Relaxed structures from a DFT study of the aqueous cleavage of the Ge-Si bond of Ge(OSiH3)2(SiH3)-SiH3 (a cluster model of SiGe under its native oxide) by HF2⁻; 3 further explicit waters

They can include metastable forms and fragments. Learned potentials proposed many of the starting structures.

The reactants' complex (2 F, 1 Ge, 19 H, 5 O and 4 Si atoms, charge -1, singlet), relaxed in B3LYP-D4 in a continuum of water:
31
pbc="F F F"
Si -1.775 1.138 -2.72
O -0.676 0.713 -1.575
Ge -0.637 0.575 0.287
Si -2.895 0.841 1.05
O -0.214 -1.209 0.334
Si -0.859 -2.408 -0.602
Si 1.197 1.969 0.926
F -0.546 0.426 2.841
F 1.165 -0.574 3.986
O 3.6 -0.698 -0.329
O 1.83 -0.081 -2.443
O 2.065 -1.854 1.733
H -2.417 2.437 -2.39
H -1.059 1.261 -4.014
H -2.84 0.11 -2.85
H -3.298 -0.38 1.787
H -3.801 1.026 -0.115
H -2.985 2.035 1.922
H -2.3 -2.144 -0.844
H -0.7 -3.684 0.136
H -0.165 -2.514 -1.908
H 1.888 2.461 -0.292
H 0.617 3.127 1.651
H 2.153 1.25 1.793
H 0.34 -0.089 3.444
H 2.93 -0.494 -1.018
H 3.092 -1.063 0.428
H 0.93 0.214 -2.17
H 2.216 0.69 -2.885
H 1.911 -1.419 2.598
H 1.235 -1.66 1.24

The products' complex (2 F, 1 Ge, 19 H, 5 O and 4 Si atoms, charge -1, singlet), relaxed in B3LYP-D4 in a continuum of water:
31
pbc="F F F"
Si 2.272 0.328 -1.475
O 0.982 0.263 -0.442
Ge -0.739 -0.157 -0.832
Si -1.523 -2.318 -1.468
O -1.761 1.341 -0.782
Si -2.245 2.289 -2.05
Si 1.732 -2.832 1.321
F -0.372 0.202 -2.695
F -1.085 -0.414 1.021
O -0.091 -0.116 3.492
O -0.975 3.04 1.376
O 1.433 1.663 1.935
H 3.477 0.387 -0.611
H 2.356 -0.88 -2.33
H 2.249 1.541 -2.328
H -2.76 -2.114 -2.261
H -1.81 -3.161 -0.284
H -0.486 -2.955 -2.314
H -1.117 3.024 -2.671
H -3.182 3.283 -1.467
H -2.967 1.51 -3.084
H 2.419 -1.593 1.751
H 0.469 -3.001 2.077
H 2.614 -3.999 1.58
H -0.523 -0.261 2.619
H -0.745 0.372 4.015
H -1.297 2.432 0.681
H -0.104 2.658 1.625
H 1.436 -2.766 -0.13
H 1.034 1.088 2.624
H 1.306 1.145 1.11

An intermediate (2 F, 1 Ge, 19 H, 5 O and 4 Si atoms, charge -1, singlet), relaxed in B3LYP-D4 in a continuum of water:
31
pbc="F F F"
Si -1.505 2.445 2.892
O -0.83 1.143 2.189
Ge -0.88 0.18 0.563
Si -1.484 -1.983 1.372
O 0.945 0.31 0.33
Si 1.898 1.559 0.839
Si -2.098 1.632 -0.895
F -0.808 -0.94 -1.414
F 3.421 -0.836 -2.432
O 2.338 -1.839 -0.548
O 0.377 -3.206 -1.796
O 0.849 0.156 -3.221
H -2.993 2.406 2.829
H -1.105 2.484 4.324
H -1.064 3.718 2.257
H -2.652 -2.494 0.613
H -0.338 -2.908 1.196
H -1.835 -1.914 2.814
H 3.159 1.47 0.061
H 2.231 1.47 2.282
H 1.249 2.866 0.571
H -1.211 2.091 -1.991
H -3.262 0.906 -1.457
H -2.597 2.823 -0.156
H 2.977 -1.286 -1.602
H 1.789 -1.098 -0.179
H 1.674 -2.463 -0.948
H -0.069 -3.904 -1.293
H -0.177 -2.386 -1.667
H 0.258 -0.24 -2.537
H 1.742 -0.161 -2.996

An intermediate (2 F, 1 Ge, 19 H, 5 O and 4 Si atoms, charge -1, singlet), relaxed in B3LYP-D4 in a continuum of water:
31
pbc="F F F"
Si 2.514 2.099 1.945
O 2.117 0.528 1.616
Ge 0.716 -0.441 1.119
Si -1.493 0.118 1.852
O 1 -0.817 -0.611
Si 2.139 -0.289 -1.704
Si -0.62 2.589 -0.957
F 1.209 -2.019 1.844
F -2.609 -2.706 0.065
O -2.253 0.362 -2.823
O -0.835 -4.015 1.74
O -1.285 -1.875 -1.733
H 3.667 2.059 2.878
H 2.911 2.804 0.705
H 1.383 2.809 2.586
H -1.988 -1.012 2.666
H -2.306 0.353 0.646
H -1.318 1.336 2.672
H 2.328 1.174 -1.601
H 3.432 -0.972 -1.454
H 1.631 -0.651 -3.046
H 0.514 3.582 -1.195
H -1.457 3.491 -0.05
H 0.071 1.843 0.196
H -0.436 -1.564 -1.344
H -1.745 1.09 -2.344
H -1.989 0.451 -3.753
H -1.48 -3.557 1.163
H -0.095 -3.387 1.814
H -1.68 -1.06 -2.159
H -2.044 -2.322 -0.733

An intermediate (2 F, 1 Ge, 19 H, 5 O and 4 Si atoms, charge -1, singlet), relaxed in B3LYP-D4 in a continuum of water:
31
pbc="F F F"
Si -1.461 2.991 -0.27
O -1.011 1.409 -0.388
Ge 0.358 0.141 1.255
Si -0.963 1.094 3.024
O -0.496 -1.275 0.491
Si -2.106 -1.625 0.369
Si 2.062 1.127 -0.107
F 1.429 -0.93 2.356
F -0.882 0.516 -2.619
O 3.22 -2.417 0.773
O 0.871 -1.187 -3.428
O 1.229 -2.712 -1.154
H -1.027 3.747 -1.473
H -2.934 3.128 -0.123
H -0.81 3.566 0.933
H -2.201 1.725 2.516
H -0.127 2.103 3.719
H -1.298 -0.011 3.956
H -2.617 -1.343 -0.991
H -2.281 -3.069 0.659
H -2.875 -0.829 1.359
H 1.994 0.566 -1.473
H 1.822 2.589 -0.135
H 3.392 0.858 0.493
H -0.956 0.988 -1.366
H 2.605 -2.535 0.013
H 2.677 -1.936 1.427
H 0.178 -0.527 -3.128
H 0.446 -1.701 -4.13
H 0.595 -2.254 -0.56
H 1.168 -2.198 -1.995
